Relaxed structures: I4/mcm Ta5Si3(110) on P63/mmc La(0001)

4 cells of Ta5Si3(110) on 12 of La(0001), with [1-1-1] along [11-20]; the film is strained by +2.9% and −0.5% in the plane and −0.4% along its normal. The learned potential PET-MAD placed the film on the substrate, for up to three pairs of terminations. DFT then relaxed up to 6 Å on each side of the interface, with the rest of the substrate held and the rest of the film rigid, and the same atoms of each slab alone.

The strained slab of I4/mcm Ta5Si3(110) alone (48 Si and 80 Ta atoms), relaxed in r2SCAN+rVV10:
128
Lattice="-7.5005 0 0 0 -19.487 0 0 0 25.92" pbc="T T F"
Si -5.772 -19.138 6.502
Si -6.71 -16.702 6.534
Si -0.146 -14.267 6.502
Si -1.084 -11.83 6.535
Si -2.022 -9.395 6.502
Si -2.959 -6.959 6.535
Si -3.897 -4.523 6.502
Si -4.834 -2.087 6.535
Si -2.021 -19.139 7.615
Ta -4.331 -17.216 7.563
Ta -1.588 -16.188 7.563
Si -3.897 -14.267 7.615
Ta -6.206 -12.344 7.563
Ta -3.463 -11.317 7.563
Si -5.772 -9.394 7.615
Ta -0.58 -7.473 7.563
Ta -5.338 -6.445 7.563
Si -0.147 -4.523 7.615
Ta -2.455 -2.601 7.563
Ta -7.214 -1.573 7.563
Ta -7.205 -18.296 8.559
Ta -6.214 -15.109 8.559
Ta -1.58 -13.424 8.559
Ta -0.589 -10.237 8.559
Ta -3.455 -8.553 8.559
Ta -2.464 -5.366 8.559
Ta -5.33 -3.681 8.559
Ta -4.339 -0.494 8.559
Ta -2.501 -17.919 9.995
Si -5.139 -17.513 9.981
Si -0.779 -15.891 9.981
Ta -3.418 -15.485 9.996
Ta -4.376 -13.047 9.995
Si -7.015 -12.641 9.981
Si -2.654 -11.019 9.981
Ta -5.293 -10.613 9.996
Ta -6.251 -8.176 9.995
Si -1.389 -7.77 9.981
Si -4.53 -6.148 9.981
Ta -7.168 -5.742 9.996
Ta -0.626 -3.304 9.995
Si -3.264 -2.898 9.981
Si -6.405 -1.276 9.981
Ta -1.542 -0.87 9.996
Ta -7.198 -18.277 11.431
Ta -6.221 -15.127 11.43
Ta -1.573 -13.406 11.43
Ta -0.596 -10.256 11.43
Ta -3.448 -8.534 11.431
Ta -2.471 -5.384 11.43
Ta -5.323 -3.662 11.43
Ta -4.346 -0.512 11.43
Si -2.023 -19.137 12.295
Si -3.898 -14.265 12.295
Si -5.773 -9.394 12.295
Si -0.147 -4.522 12.295
Ta -4.306 -17.195 12.465
Ta -1.612 -16.21 12.464
Ta -6.181 -12.323 12.465
Ta -3.487 -11.338 12.464
Ta -0.556 -7.451 12.465
Ta -5.362 -6.466 12.464
Ta -2.431 -2.579 12.465
Ta -7.238 -1.595 12.464
Si -5.771 -19.137 13.476
Si -6.709 -16.701 13.484
Si -0.145 -14.265 13.476
Si -1.083 -11.83 13.484
Si -2.02 -9.393 13.476
Si -2.959 -6.958 13.484
Si -3.896 -4.522 13.476
Si -4.834 -2.086 13.484
Ta -0.674 -18.646 14.496
Ta -5.244 -14.761 14.497
Ta -2.549 -13.774 14.496
Ta -7.119 -9.889 14.497
Ta -4.424 -8.903 14.496
Ta -1.494 -5.017 14.497
Ta -6.299 -4.031 14.496
Ta -3.369 -0.145 14.497
Si -2.959 -16.702 14.671
Si -4.834 -11.83 14.671
Si -6.709 -6.959 14.671
Si -1.084 -2.087 14.671
Ta -5.288 -17.568 15.555
Ta -0.63 -15.838 15.553
Ta -7.163 -12.696 15.555
Ta -2.505 -10.966 15.553
Ta -1.538 -7.824 15.555
Ta -4.38 -6.094 15.553
Ta -3.413 -2.952 15.555
Ta -6.255 -1.222 15.553
Si -7.368 -18.321 16.952
Ta -2.486 -17.918 16.994
Ta -3.432 -15.491 16.991
Si -6.053 -15.085 16.954
Si -1.742 -13.45 16.952
Ta -4.362 -13.046 16.994
Ta -5.307 -10.619 16.991
Si -0.427 -10.213 16.954
Si -3.617 -8.578 16.952
Ta -6.237 -8.174 16.994
Ta -7.182 -5.747 16.991
Si -2.303 -5.341 16.954
Si -5.493 -3.706 16.952
Ta -0.611 -3.302 16.994
Ta -1.557 -0.875 16.991
Si -4.178 -0.469 16.954
Ta -5.31 -17.59 18.398
Ta -0.609 -15.826 18.394
Ta -7.185 -12.718 18.398
Ta -2.485 -10.954 18.394
Ta -1.56 -7.846 18.398
Ta -4.36 -6.082 18.394
Ta -3.435 -2.975 18.398
Ta -6.235 -1.211 18.394
Ta -0.708 -18.644 19.302
Ta -5.193 -14.764 19.299
Ta -2.583 -13.773 19.302
Ta -7.068 -9.892 19.299
Ta -4.458 -8.901 19.302
Ta -1.443 -5.021 19.299
Ta -6.333 -4.029 19.302
Ta -3.318 -0.149 19.299
Si -2.96 -16.699 19.388
Si -4.835 -11.827 19.388
Si -6.71 -6.955 19.388
Si -1.085 -2.083 19.388
